Relaxed structures from a DFT study of the etch step (*Si)2GeCl2 + H(g) → (*Si)GeHCl2 + *Si• (H• breaking the Ge-Si back bond, from the Ge side; once the site has reacted with 1 Cl2) on Si0.5Ge0.5(100)-(2×1), with one Cl on each dimer atom

They can include metastable forms and reference structures, such as a clean host or a free molecule. Learned potentials proposed many of the starting structures, and made any amorphous part.

A slab (Cl10Ge28H17Si28, net moment 1 μB), relaxed in r2SCAN+rVV10 with the first 32 atoms held:
83
Lattice="11.0667 0 0 0 11.0667 0 0 0 25" pbc="T T F"
H 3.596 0.844 6.008
H 9.13 0.837 6.005
H 4.705 1.918 6.013
H 10.255 1.961 6.027
H 0.814 3.578 6.035
H 6.37 3.603 6.013
H 1.926 4.693 6.019
H 7.489 4.716 6.039
H 9.122 6.337 6.039
H 3.593 6.367 6
H 4.722 7.495 6.027
H 10.248 7.492 6.04
H 0.82 9.111 6.042
H 6.348 9.117 6.04
H 1.931 10.231 6.012
H 7.464 10.232 6.009
Ge 2.767 0 6.954
Ge 8.3 0 6.954
Si 0 2.767 6.954
Ge 5.533 2.767 6.954
Ge 2.767 5.533 6.954
Si 8.3 5.533 6.954
Si 0 8.3 6.954
Si 5.533 8.3 6.954
Si 1.383 1.383 8.337
Ge 6.917 1.383 8.337
Si 4.15 4.15 8.337
Ge 9.683 4.15 8.337
Si 1.383 6.917 8.337
Si 6.917 6.917 8.337
Ge 4.15 9.683 8.337
Ge 9.683 9.683 8.337
Ge 0.025 0.012 9.738
Si 2.722 2.806 9.657
Si 0.058 5.513 9.697
Ge 5.525 5.548 9.726
Si 8.263 8.285 9.673
Si 5.557 11.037 9.713
Ge 8.323 2.766 9.769
Ge 2.747 8.281 9.772
Ge 4.101 1.373 10.96
Ge 9.667 6.904 10.994
Si 9.741 1.396 11.121
Si 1.385 4.139 11.121
Si 6.939 4.198 11.071
Si 1.376 9.696 11.132
Ge 6.91 9.619 11.155
Ge 4.154 6.917 11.266
Ge 5.448 2.854 12.306
Si 8.345 5.522 12.406
Ge 10.95 8.358 12.445
Si 2.813 11.04 12.396
Ge 8.33 0.051 12.478
Si 0.089 2.687 12.478
Ge 2.641 5.549 12.666
Si 5.597 8.254 12.694
Ge 6.742 1.408 13.728
Si 1.512 1.324 13.824
Ge 9.662 4.029 13.76
Si 7.117 6.821 13.942
Si 4.106 9.698 13.877
Ge 4.224 4.168 13.958
Ge 1.087 6.988 14.056
Si 9.379 10.396 14.481
Ge 7.747 3.167 15.042
Si 5.041 0.427 15.054
Ge 3.372 2.187 15.112
Ge 2.204 8.877 15.133
Si 6.128 5.026 15.157
Si 0.562 10.716 15.164
Si 10.816 5.383 15.305
Ge 8.43 8.391 15.345
H 8.804 0.302 15.47
Cl 1.226 4.46 16.358
Cl 9.296 5.54 16.711
Cl 10.231 8.367 16.706
Cl 6.918 8.466 16.877
Cl 5.568 0.196 17.006
Cl 8.243 2.463 17.029
Cl 0.445 0.405 17.072
Cl 5.615 5.323 17.114
Cl 2.803 8.431 17.164
Cl 3.229 2.434 17.266

A slab (Cl10Ge28H17Si28, net moment 1 μB), relaxed in r2SCAN+rVV10 with the first 32 atoms held:
83
Lattice="11.0667 0 0 0 11.0667 0 0 0 25" pbc="T T F"
H 3.596 0.844 6.008
H 9.13 0.837 6.005
H 4.705 1.918 6.013
H 10.255 1.961 6.027
H 0.814 3.578 6.035
H 6.37 3.603 6.013
H 1.926 4.693 6.019
H 7.489 4.716 6.039
H 9.122 6.337 6.039
H 3.593 6.367 6
H 4.722 7.495 6.027
H 10.248 7.492 6.04
H 0.82 9.111 6.042
H 6.348 9.117 6.04
H 1.931 10.231 6.012
H 7.464 10.232 6.009
Ge 2.767 0 6.954
Ge 8.3 0 6.954
Si 0 2.767 6.954
Ge 5.533 2.767 6.954
Ge 2.767 5.533 6.954
Si 8.3 5.533 6.954
Si 0 8.3 6.954
Si 5.533 8.3 6.954
Si 1.383 1.383 8.337
Ge 6.917 1.383 8.337
Si 4.15 4.15 8.337
Ge 9.683 4.15 8.337
Si 1.383 6.917 8.337
Si 6.917 6.917 8.337
Ge 4.15 9.683 8.337
Ge 9.683 9.683 8.337
Si 2.732 2.804 9.663
Si 0.052 5.525 9.698
Ge 5.536 5.535 9.715
Si 8.26 8.306 9.682
Si 5.564 11.042 9.705
Ge 0.011 0.019 9.756
Ge 8.329 2.743 9.772
Ge 2.712 8.298 9.755
Ge 4.129 1.374 10.966
Ge 9.656 6.904 10.993
Si 1.384 4.144 11.106
Si 6.941 4.165 11.057
Si 1.345 9.688 11.148
Si 9.726 1.384 11.173
Ge 4.155 6.938 11.181
Ge 6.92 9.666 11.166
Ge 5.53 2.782 12.356
Si 8.293 5.545 12.366
Si 2.808 11.051 12.373
Si 0.061 2.739 12.489
Ge 10.959 8.287 12.506
Ge 8.364 0.017 12.613
Ge 2.742 5.518 12.587
Si 5.537 8.291 12.604
Si 1.527 1.372 13.77
Ge 9.666 4.153 13.754
Si 6.956 6.835 13.784
Ge 6.839 1.424 13.904
Ge 4.251 4.138 13.93
Si 4.139 9.761 13.856
Ge 1.311 6.968 13.964
Si 9.778 9.747 14.035
Si 0.598 10.738 15.037
Si 5.026 0.472 15.118
Ge 3.34 2.22 15.113
Ge 7.789 3.326 15.092
Si 6.091 5.104 15.101
Ge 2.271 8.911 15.114
Si 10.898 5.568 15.18
Cl 6.66 8.544 16.042
Ge 8.509 9.725 16.108
H 8.042 0.11 16.234
Cl 9.471 6.555 16.275
Cl 0.911 4.47 16.504
Cl 0.236 0.439 16.91
Cl 5.581 5.518 17.043
Cl 5.397 0.199 17.117
Cl 8.366 2.878 17.132
Cl 3.097 2.501 17.25
Cl 2.757 8.448 17.17
Cl 9.223 9.206 18.062

A slab (Cl10Ge28H17Si28, net moment 1 μB), relaxed in r2SCAN+rVV10 with the first 32 atoms held:
83
Lattice="11.0667 0 0 0 11.0667 0 0 0 25" pbc="T T F"
H 3.596 0.844 6.008
H 9.13 0.837 6.005
H 4.705 1.918 6.013
H 10.255 1.961 6.027
H 0.814 3.578 6.035
H 6.37 3.603 6.013
H 1.926 4.693 6.019
H 7.489 4.716 6.039
H 9.122 6.337 6.039
H 3.593 6.367 6
H 4.722 7.495 6.027
H 10.248 7.492 6.04
H 0.82 9.111 6.042
H 6.348 9.117 6.04
H 1.931 10.231 6.012
H 7.464 10.232 6.009
Ge 2.767 0 6.954
Ge 8.3 0 6.954
Si 0 2.767 6.954
Ge 5.533 2.767 6.954
Ge 2.767 5.533 6.954
Si 8.3 5.533 6.954
Si 0 8.3 6.954
Si 5.533 8.3 6.954
Si 1.383 1.383 8.337
Ge 6.917 1.383 8.337
Si 4.15 4.15 8.337
Ge 9.683 4.15 8.337
Si 1.383 6.917 8.337
Si 6.917 6.917 8.337
Ge 4.15 9.683 8.337
Ge 9.683 9.683 8.337
Si 2.725 2.798 9.664
Si 0.034 5.511 9.698
Ge 5.56 5.524 9.717
Ge 2.752 8.285 9.73
Si 8.253 8.3 9.684
Si 5.552 11.029 9.705
Ge 0.001 0.043 9.753
Ge 8.317 2.783 9.8
Ge 4.117 1.363 10.965
Ge 9.652 6.903 10.997
Si 1.348 4.111 11.105
Si 6.95 4.219 11.145
Si 1.397 9.699 11.059
Si 9.703 1.407 11.188
Ge 4.182 6.916 11.168
Ge 6.903 9.652 11.169
Ge 5.545 2.732 12.351
Ge 11.036 8.32 12.364
Si 2.764 11.057 12.373
Ge 2.752 5.474 12.51
Si 8.31 5.63 12.506
Si 0.014 2.75 12.559
Si 5.515 8.284 12.636
Ge 8.358 11.06 12.586
Si 1.399 1.266 13.826
Ge 1.36 6.961 13.813
Si 4.095 9.758 13.841
Ge 6.844 1.382 13.923
Ge 4.141 4.004 13.859
Ge 9.65 4.208 13.89
Si 9.75 9.618 13.866
Si 6.863 6.845 13.993
Si 4.997 0.444 15.112
Ge 3.239 2.117 15.112
Ge 7.733 3.305 15.14
Si 5.9 4.967 15.078
Ge 2.237 8.858 15.065
Si 0.458 10.563 15.055
Si 11.017 5.671 15.176
Ge 6.894 8.125 16.074
H 5.434 8.587 16.143
Cl 8.091 9.971 16.063
Cl 9.97 7.001 16.334
Cl 1.053 4.554 16.466
Cl 0.064 0.06 16.988
Cl 5.152 5.297 16.964
Cl 5.283 0.065 17.109
Cl 2.711 8.311 17.109
Cl 2.946 2.331 17.25
Cl 8.257 2.887 17.196
Cl 7.341 7.469 18.066

A slab (Cl10Ge28H17Si28, net moment 1 μB), relaxed in r2SCAN+rVV10 with the first 32 atoms held:
83
Lattice="11.0667 0 0 0 11.0667 0 0 0 25" pbc="T T F"
H 3.596 0.844 6.008
H 9.13 0.837 6.005
H 4.705 1.918 6.013
H 10.255 1.961 6.027
H 0.814 3.578 6.035
H 6.37 3.603 6.013
H 1.926 4.693 6.019
H 7.489 4.716 6.039
H 9.122 6.337 6.039
H 3.593 6.367 6
H 4.722 7.495 6.027
H 10.248 7.492 6.04
H 0.82 9.111 6.042
H 6.348 9.117 6.04
H 1.931 10.231 6.012
H 7.464 10.232 6.009
Ge 2.767 0 6.954
Ge 8.3 0 6.954
Si 0 2.767 6.954
Ge 5.533 2.767 6.954
Ge 2.767 5.533 6.954
Si 8.3 5.533 6.954
Si 0 8.3 6.954
Si 5.533 8.3 6.954
Si 1.383 1.383 8.337
Ge 6.917 1.383 8.337
Si 4.15 4.15 8.337
Ge 9.683 4.15 8.337
Si 1.383 6.917 8.337
Si 6.917 6.917 8.337
Ge 4.15 9.683 8.337
Ge 9.683 9.683 8.337
Ge 0.018 0.022 9.743
Si 2.733 2.797 9.667
Si 0.052 5.512 9.7
Ge 5.542 5.538 9.717
Ge 2.742 8.282 9.741
Si 8.246 8.303 9.678
Si 5.547 11.039 9.715
Ge 8.316 2.775 9.788
Ge 4.115 1.372 10.994
Ge 9.661 6.913 10.973
Si 9.727 1.392 11.146
Si 1.386 4.127 11.114
Si 6.948 4.223 11.108
Si 1.401 9.698 11.091
Ge 4.148 6.907 11.196
Ge 6.875 9.627 11.169
Ge 5.513 2.814 12.352
Si 8.337 5.603 12.442
Ge 11.005 8.323 12.392
Si 2.797 11.028 12.413
Ge 8.341 0.003 12.528
Si 0.061 2.716 12.493
Ge 2.732 5.497 12.611
Si 5.492 8.253 12.66
Si 1.448 1.295 13.81
Ge 6.84 1.409 13.815
Ge 9.693 4.141 13.771
Si 6.935 6.81 13.942
Ge 1.27 6.984 13.909
Si 4.087 9.721 13.941
Si 9.756 9.699 13.858
Ge 4.21 4.087 13.983
H 6.986 9.972 14.795
Si 5.07 0.463 15.081
Ge 3.301 2.121 15.13
Ge 7.836 3.233 15.059
Ge 2.151 8.896 15.142
Si 0.444 10.654 15.075
Si 6.093 4.952 15.187
Si 10.971 5.529 15.188
Ge 7.311 8.632 15.48
Cl 1.185 4.444 16.34
Cl 5.372 8.174 16.435
Cl 9.658 6.379 16.5
Cl 0.052 0.249 16.965
Cl 5.693 0.307 17.025
Cl 8.504 2.738 17.052
Cl 5.705 5.044 17.193
Cl 2.274 8.369 17.24
Cl 8.483 9.184 17.192
Cl 3.013 2.232 17.28
